Relaxed structures from a DFT study of Nb on Co's site at the basal ⟨a⟩ edge dislocation in Co (P63/mmc)

They can include metastable forms and reference structures, such as a clean host or a free molecule. Learned potentials proposed many of the starting structures, and made any amorphous part.

The defect in the perfect supercell (Co255Nb, net moment 418 μB), relaxed in RPBE with the first 22 atoms held:
256
Lattice="20.1267 0 0 10.0633 16.312 0 0 0 8.7151" pbc="T T T"
Co 8.805 6.117 0.726
Co 11.321 6.117 0.726
Co 18.869 10.195 0.726
Co 21.385 10.195 0.726
Co 10.063 0 1.453
Co 10.063 4.078 1.453
Co 20.127 12.234 1.453
Co 10.063 2.039 2.905
Co 10.063 6.117 2.905
Co 20.127 10.195 2.905
Co 20.126 14.273 2.905
Co 8.805 6.117 5.084
Co 11.321 6.117 5.084
Co 18.869 10.195 5.084
Co 21.385 10.195 5.084
Co 10.063 0 5.81
Co 10.063 4.078 5.81
Co 20.127 12.234 5.81
Co 10.063 2.039 7.263
Co 10.063 6.117 7.263
Co 20.127 10.195 7.263
Co 20.126 14.273 7.263
Co 3.792 2.046 0.727
Co 6.299 2.042 0.725
Co 8.809 2.041 0.726
Co 11.32 2.041 0.726
Co 13.829 2.041 0.726
Co 16.337 2.045 0.728
Co 1.3 2.1 0.712
Co 18.829 2.098 0.711
Co 3.777 6.122 0.727
Co 6.292 6.118 0.727
Co 13.836 6.118 0.727
Co 16.35 6.122 0.727
Co 18.868 6.12 0.729
Co 21.386 6.12 0.729
Co 6.287 10.19 0.727
Co 8.805 10.192 0.73
Co 11.323 10.192 0.729
Co 13.84 10.19 0.727
Co 16.355 10.194 0.727
Co 23.899 10.194 0.727
Co 11.363 14.214 0.71
Co 28.892 14.215 0.712
Co 13.856 14.266 0.727
Co 16.363 14.271 0.725
Co 18.872 14.272 0.726
Co 21.383 14.272 0.726
Co 23.893 14.271 0.725
Co 26.4 14.266 0.727
Co 17.539 0 1.449
Nb 0 0 1.459
Co 2.589 -0.001 1.45
Co 5.057 0 1.45
Co 7.558 0 1.452
Co 12.567 0 1.452
Co 15.069 0 1.451
Co 2.526 4.095 1.46
Co 5.037 4.082 1.453
Co 7.549 4.079 1.452
Co 12.575 4.079 1.452
Co 15.088 4.082 1.453
Co 17.598 4.095 1.46
Co 20.125 4.074 1.455
Co 5.03 8.156 1.454
Co 7.546 8.154 1.453
Co 10.062 8.153 1.453
Co 12.578 8.154 1.453
Co 15.093 8.156 1.454
Co 17.609 8.157 1.453
Co 20.125 8.158 1.453
Co 22.641 8.157 1.453
Co 7.535 12.217 1.46
Co 10.062 12.237 1.455
Co 12.589 12.217 1.46
Co 15.1 12.229 1.453
Co 17.613 12.233 1.452
Co 22.639 12.233 1.452
Co 25.151 12.229 1.453
Co 2.501 2.025 2.9
Co 5.034 2.041 2.904
Co 7.55 2.039 2.905
Co 12.578 2.04 2.905
Co 15.094 2.041 2.904
Co 17.627 2.025 2.901
Co 5.032 6.116 2.906
Co 7.548 6.116 2.906
Co 12.579 6.116 2.906
Co 15.096 6.116 2.907
Co 17.61 6.125 2.909
Co 20.127 6.12 2.909
Co 22.644 6.125 2.909
Co 7.547 10.187 2.909
Co 10.064 10.192 2.909
Co 12.581 10.187 2.909
Co 15.095 10.196 2.907
Co 17.611 10.196 2.906
Co 22.643 10.196 2.906
Co 25.159 10.196 2.906
Co 12.565 14.288 2.9
Co 15.097 14.271 2.904
Co 17.613 14.272 2.905
Co 22.642 14.273 2.904
Co 25.158 14.271 2.904
Co 27.691 14.287 2.9
Co 20.127 2.096 2.958
Co 10.065 14.216 2.958
Co 3.791 0 3.633
Co 6.298 0 3.631
Co 8.807 0 3.632
Co 11.318 0 3.631
Co 13.826 0 3.631
Co 16.334 0 3.633
Co 3.775 4.074 3.631
Co 6.29 4.078 3.631
Co 8.805 4.078 3.631
Co 11.319 4.078 3.631
Co 13.834 4.078 3.631
Co 16.349 4.074 3.631
Co 18.858 4.094 3.639
Co 21.393 4.093 3.639
Co 6.287 8.153 3.631
Co 8.804 8.154 3.632
Co 11.32 8.154 3.632
Co 13.836 8.153 3.631
Co 16.351 8.159 3.632
Co 18.867 8.158 3.632
Co 21.383 8.158 3.632
Co 23.9 8.159 3.631
Co 8.794 12.218 3.639
Co 11.33 12.217 3.639
Co 13.838 12.237 3.631
Co 16.354 12.234 3.631
Co 18.869 12.233 3.631
Co 21.383 12.234 3.631
Co 23.898 12.234 3.631
Co 26.413 12.237 3.631
Co 18.836 -0.001 3.693
Co 11.353 16.31 3.695
Co 1.263 2.046 5.107
Co 3.778 2.042 5.08
Co 6.294 2.039 5.083
Co 8.808 2.04 5.083
Co 11.32 2.04 5.083
Co 13.835 2.039 5.083
Co 16.351 2.042 5.08
Co 18.865 2.045 5.107
Co 3.775 6.119 5.084
Co 6.29 6.117 5.084
Co 13.837 6.116 5.084
Co 16.352 6.119 5.084
Co 18.87 6.121 5.09
Co 21.384 6.121 5.09
Co 6.289 10.193 5.084
Co 8.807 10.191 5.09
Co 11.321 10.191 5.091
Co 13.839 10.193 5.084
Co 16.354 10.196 5.085
Co 23.9 10.196 5.084
Co 8.802 14.266 5.107
Co 11.327 14.266 5.107
Co 13.841 14.27 5.08
Co 16.357 14.273 5.083
Co 18.871 14.272 5.083
Co 21.384 14.273 5.083
Co 23.898 14.273 5.082
Co 26.414 14.27 5.08
Co 0 0 5.821
Co 2.539 0 5.816
Co 5.045 0 5.809
Co 7.553 0 5.809
Co 12.572 0 5.809
Co 15.081 0 5.809
Co 17.586 -0.001 5.816
Co 2.52 4.086 5.811
Co 5.033 4.079 5.809
Co 7.548 4.078 5.809
Co 12.577 4.078 5.809
Co 15.091 4.079 5.809
Co 17.604 4.085 5.812
Co 20.125 4.077 5.812
Co 5.03 8.156 5.81
Co 7.545 8.154 5.81
Co 10.062 8.152 5.81
Co 12.578 8.154 5.81
Co 15.094 8.156 5.81
Co 17.609 8.158 5.81
Co 20.125 8.16 5.81
Co 22.642 8.158 5.81
Co 7.541 12.226 5.812
Co 10.062 12.234 5.812
Co 12.584 12.226 5.812
Co 15.097 12.233 5.81
Co 17.611 12.234 5.809
Co 22.64 12.234 5.809
Co 25.155 12.233 5.809
Co 2.532 2.047 7.262
Co 5.04 2.042 7.261
Co 7.552 2.04 7.262
Co 12.575 2.04 7.261
Co 15.088 2.042 7.261
Co 17.597 2.047 7.262
Co 20.128 2.028 7.295
Co 5.034 6.118 7.262
Co 7.548 6.117 7.263
Co 12.579 6.116 7.263
Co 15.093 6.117 7.262
Co 17.607 6.124 7.265
Co 20.127 6.126 7.266
Co 22.646 6.124 7.265
Co 7.544 10.188 7.265
Co 10.064 10.186 7.267
Co 12.583 10.188 7.265
Co 15.097 10.194 7.262
Co 17.612 10.196 7.263
Co 22.642 10.196 7.263
Co 25.157 10.194 7.262
Co 10.065 14.284 7.295
Co 12.595 14.266 7.262
Co 15.104 14.27 7.261
Co 17.616 14.272 7.262
Co 22.639 14.272 7.261
Co 25.152 14.27 7.261
Co 27.66 14.266 7.263
Co 1.302 0 7.944
Co 18.824 -0.001 7.945
Co 3.798 0 7.987
Co 6.301 0 7.986
Co 8.808 0 7.988
Co 11.317 0 7.988
Co 13.824 0 7.986
Co 16.328 0 7.987
Co 3.775 4.083 7.991
Co 6.291 4.08 7.988
Co 8.805 4.079 7.988
Co 11.319 4.079 7.988
Co 13.833 4.08 7.988
Co 16.349 4.083 7.991
Co 18.866 4.096 7.98
Co 21.384 4.095 7.98
Co 6.287 8.153 7.989
Co 8.803 8.154 7.989
Co 11.32 8.153 7.989
Co 13.837 8.153 7.989
Co 16.351 8.158 7.989
Co 18.867 8.158 7.989
Co 21.384 8.158 7.989
Co 23.9 8.159 7.989
Co 8.803 12.216 7.98
Co 11.321 12.216 7.981
Co 13.838 12.228 7.991
Co 16.354 12.232 7.988
Co 18.869 12.233 7.988
Co 21.383 12.233 7.988
Co 23.897 12.232 7.988
Co 26.412 12.229 7.991
